Relaxed structures from a DFT study of these cases:
- Ag on Sc's site in Al3Sc (Pm-3m)
- dissolved Ag in Al3Sc (Pm-3m)
- Ag on Al's site in Al3Sc (Pm-3m)
- Ag migration by the vacancy mechanism in Al3Sc (Pm-3m)

They can include metastable forms and reference structures, such as a clean host or a free molecule. Learned potentials proposed many of the starting structures, and made any amorphous part.

The perfect supercell (81 Al and 27 Sc atoms), relaxed in r2SCAN:
108
Lattice="12.2605 0 0 0 12.2605 0 0 0 12.2605" pbc="T T T"
Sc 8.168 -0.001 0
Sc 12.255 -0.001 0
Al 2.038 2.042 0
Al 6.124 2.042 0
Al 10.211 2.042 0
Sc 4.081 4.086 0
Sc 8.168 4.085 0.001
Sc 12.254 4.086 0
Al 2.037 6.129 0
Al 6.124 6.129 0
Al 10.211 6.129 0
Sc 4.081 8.172 0
Sc 8.168 8.173 0.001
Sc 12.255 8.173 0
Al 2.038 10.216 0
Al 6.124 10.216 0
Al 10.211 10.216 0
Sc 4.081 12.259 0
Al 2.038 -0.001 2.044
Al 6.125 -0.001 2.044
Al 10.211 -0.001 2.044
Al 4.081 2.043 2.044
Al 8.168 2.042 2.044
Al 12.255 2.042 2.044
Al 2.037 4.086 2.044
Al 6.124 4.086 2.044
Al 10.211 4.086 2.044
Al 4.081 6.129 2.044
Al 8.168 6.129 2.044
Al 12.255 6.129 2.044
Al 2.038 8.173 2.044
Al 6.124 8.173 2.044
Al 10.211 8.173 2.044
Al 4.081 10.216 2.044
Al 8.168 10.216 2.044
Al 12.255 10.216 2.044
Sc 4.081 -0.001 4.087
Sc 8.168 -0.001 4.087
Sc 12.254 -0.001 4.087
Al 2.038 2.042 4.087
Al 6.125 2.043 4.087
Al 10.211 2.043 4.087
Sc 4.081 4.086 4.087
Sc 8.168 4.086 4.087
Sc 12.254 4.086 4.087
Al 2.038 6.129 4.087
Al 6.124 6.129 4.087
Al 10.211 6.13 4.087
Sc 4.081 8.173 4.087
Sc 8.168 8.173 4.087
Sc 12.255 8.173 4.087
Al 2.038 10.216 4.087
Al 6.125 10.216 4.087
Al 10.211 10.216 4.087
Al 2.038 -0.001 6.13
Al 6.124 -0.001 6.131
Al 10.211 -0.001 6.13
Al 4.081 2.043 6.131
Al 8.168 2.043 6.131
Al 12.255 2.042 6.13
Al 2.038 4.086 6.13
Al 6.124 4.086 6.13
Al 10.211 4.086 6.131
Al 4.081 6.129 6.13
Al 8.168 6.13 6.13
Al 12.255 6.129 6.131
Al 2.038 8.173 6.131
Al 6.124 8.172 6.13
Al 10.211 8.173 6.131
Al 4.081 10.216 6.13
Al 8.168 10.216 6.13
Al 12.255 10.216 6.131
Sc 4.081 -0.001 8.174
Sc 8.168 -0.001 8.174
Sc 12.255 -0.001 8.174
Al 2.038 2.042 8.174
Al 6.124 2.042 8.174
Al 10.211 2.043 8.174
Sc 4.081 4.086 8.174
Sc 8.167 4.086 8.174
Sc 12.254 4.086 8.174
Al 2.038 6.129 8.174
Al 6.124 6.129 8.174
Al 10.211 6.129 8.174
Sc 4.081 8.173 8.174
Sc 8.168 8.173 8.174
Sc 12.255 8.173 8.174
Al 2.038 10.216 8.174
Al 6.124 10.216 8.174
Al 10.211 10.216 8.174
Al 2.038 -0.001 10.217
Al 6.124 -0.001 10.217
Al 10.211 -0.001 10.217
Al 4.081 2.042 10.217
Al 8.168 2.042 10.217
Al 12.254 2.042 10.217
Al 2.038 4.086 10.217
Al 6.125 4.086 10.217
Al 10.211 4.086 10.217
Al 4.081 6.129 10.217
Al 8.168 6.129 10.218
Al 12.255 6.129 10.217
Al 2.038 8.173 10.217
Al 6.124 8.173 10.217
Al 10.211 8.173 10.217
Al 4.081 10.216 10.217
Al 8.168 10.216 10.217
Al 12.255 10.216 10.217
